Relaxed surfaces of MnS (P63mc)

Miller indices refer to the conventional cell with roughly a = 3.9 Å, c = 6.3 Å. A slab's termination, or an adsorbate's site, needn't be the most stable one. Unless it was free, the lattice is the bulk crystal's, which may come from another functional.

A (0001) slab (16 Mn and 16 S atoms), relaxed in r2SCAN+rVV10 with the first 16 atoms held:
32
Lattice="6.7716 0 0 0 7.7724 0 0 0 24.7013" pbc="T T F"
S 1.133 1.944 10.344
S 4.519 3.885 10.344
S 1.133 5.83 10.344
S 4.519 7.772 10.344
Mn 2.266 0.001 11.154
Mn 5.652 1.942 11.154
Mn 2.266 3.887 11.154
Mn 5.652 5.829 11.154
S 5.638 1.944 13.548
S 2.252 3.885 13.548
S 5.638 5.83 13.548
S 2.252 7.772 13.548
Mn 4.506 0.001 14.357
Mn 1.12 1.942 14.357
Mn 4.506 3.887 14.357
Mn 1.12 5.829 14.357
S 5.708 1.984 7.238
S 2.323 3.845 7.238
S 5.708 5.871 7.238
S 2.323 7.731 7.238
Mn 4.584 0.044 7.847
Mn 1.199 1.899 7.847
Mn 4.584 3.93 7.847
Mn 1.199 5.785 7.847
Mn 2.279 0.043 16.149
Mn 5.665 1.9 16.149
Mn 2.279 3.929 16.149
Mn 5.665 5.786 16.149
S 1.142 1.98 16.768
S 4.528 3.85 16.768
S 1.142 5.866 16.768
S 4.528 7.736 16.768

A (10-10) slab (16 Mn and 16 S atoms), relaxed in r2SCAN+rVV10:
32
Lattice="6.4076 0 0 0 7.7724 0 0 0 25.5837" pbc="T T F"
S 5.723 1.903 6.988
S 5.723 5.789 6.988
Mn 3.567 1.966 7.738
Mn 3.567 5.852 7.738
Mn 6.354 3.822 8.16
Mn 6.354 7.708 8.16
S 2.37 0.021 8.32
S 2.37 3.907 8.32
S 5.538 0.001 10.469
S 5.538 3.887 10.469
Mn 3.148 0.027 10.603
Mn 3.148 3.913 10.603
Mn 6.329 1.947 11.613
Mn 6.329 5.834 11.613
S 2.32 1.966 11.707
S 2.32 5.853 11.707
S 5.523 1.966 13.877
S 5.523 5.853 13.877
Mn 3.125 1.947 13.971
Mn 3.125 5.834 13.971
Mn 6.352 0.027 14.981
Mn 6.352 3.913 14.981
S 2.335 0.001 15.114
S 2.335 3.887 15.114
S 5.574 0.021 17.264
S 5.574 3.907 17.264
Mn 3.15 3.822 17.423
Mn 3.15 7.708 17.423
Mn 0.364 1.966 17.846
Mn 0.364 5.852 17.846
S 2.519 1.903 18.596
S 2.519 5.789 18.596

A (11-20) slab (16 Mn and 16 S atoms), relaxed in r2SCAN+rVV10:
32
Lattice="6.4076 0 0 0 6.7716 0 0 0 27.8829" pbc="T T F"
S 5.623 1.271 7.012
S 2.419 5.498 7.012
Mn 3.453 0.686 7.628
Mn 0.25 6.083 7.627
Mn 6.387 2.279 9.015
Mn 3.183 4.49 9.015
S 2.383 2.223 9.094
S 5.587 4.545 9.094
S 5.578 1.146 10.997
S 2.374 5.622 10.997
Mn 3.18 1.109 11.058
Mn 6.384 5.659 11.058
S 2.365 2.25 12.987
Mn 6.378 2.264 12.951
Mn 3.174 4.504 12.951
S 5.569 4.518 12.986
Mn 3.174 1.118 14.932
S 5.569 1.132 14.897
S 2.365 5.636 14.896
Mn 6.378 5.65 14.932
Mn 6.384 2.273 16.825
Mn 3.18 4.495 16.825
S 2.374 2.236 16.886
S 5.578 4.532 16.885
S 5.587 1.16 18.789
S 2.383 5.609 18.789
Mn 3.183 1.104 18.868
Mn 6.387 5.665 18.868
Mn 0.25 2.697 20.256
Mn 3.453 4.072 20.255
S 2.419 2.112 20.871
S 5.623 4.657 20.871

A (21-30) slab (24 Mn and 24 S atoms), relaxed in r2SCAN+rVV10:
48
Lattice="6.4076 0 0 0 10.3084 0 0 0 28.7532" pbc="T T F"
S 2.539 2.272 7.004
S 5.741 10.203 7.472
Mn 0.382 1.954 7.775
Mn 3.545 0.429 7.991
S 2.487 5.993 8.241
Mn 3.123 3.763 8.722
S 5.568 3.707 8.838
Mn 0.365 5.733 9.002
Mn 6.375 9.601 9.636
S 2.377 9.609 9.728
Mn 3.159 7.35 10.044
S 5.568 7.406 10.16
S 2.346 3.001 10.911
Mn 6.356 2.994 10.999
Mn 3.149 0.799 11.43
S 5.552 0.778 11.371
S 2.342 6.684 12.218
Mn 6.355 6.713 12.311
Mn 3.148 4.47 12.626
S 5.547 4.487 12.685
S 2.333 0.067 13.543
Mn 6.347 0.081 13.514
Mn 3.14 8.157 13.924
S 5.533 8.192 13.99
S 2.334 3.744 14.757
Mn 6.348 3.772 14.826
Mn 3.149 1.549 15.238
S 5.543 1.554 15.223
S 2.332 7.44 16.06
Mn 6.341 7.468 16.124
Mn 3.152 5.222 16.442
S 5.542 5.251 16.529
Mn 6.357 0.825 17.345
S 2.352 0.843 17.375
Mn 3.158 8.934 17.732
S 5.558 8.927 17.851
S 2.336 4.504 18.571
Mn 6.337 4.609 18.716
S 5.591 2.334 19.043
Mn 3.19 2.326 19.1
Mn 3.518 6.172 19.729
S 2.39 8.239 19.906
Mn 6.371 8.133 20.028
S 5.661 5.926 20.511
Mn 0.244 1.168 20.82
Mn 3.553 10.029 21.001
S 2.461 1.733 21.269
S 5.673 9.602 21.763
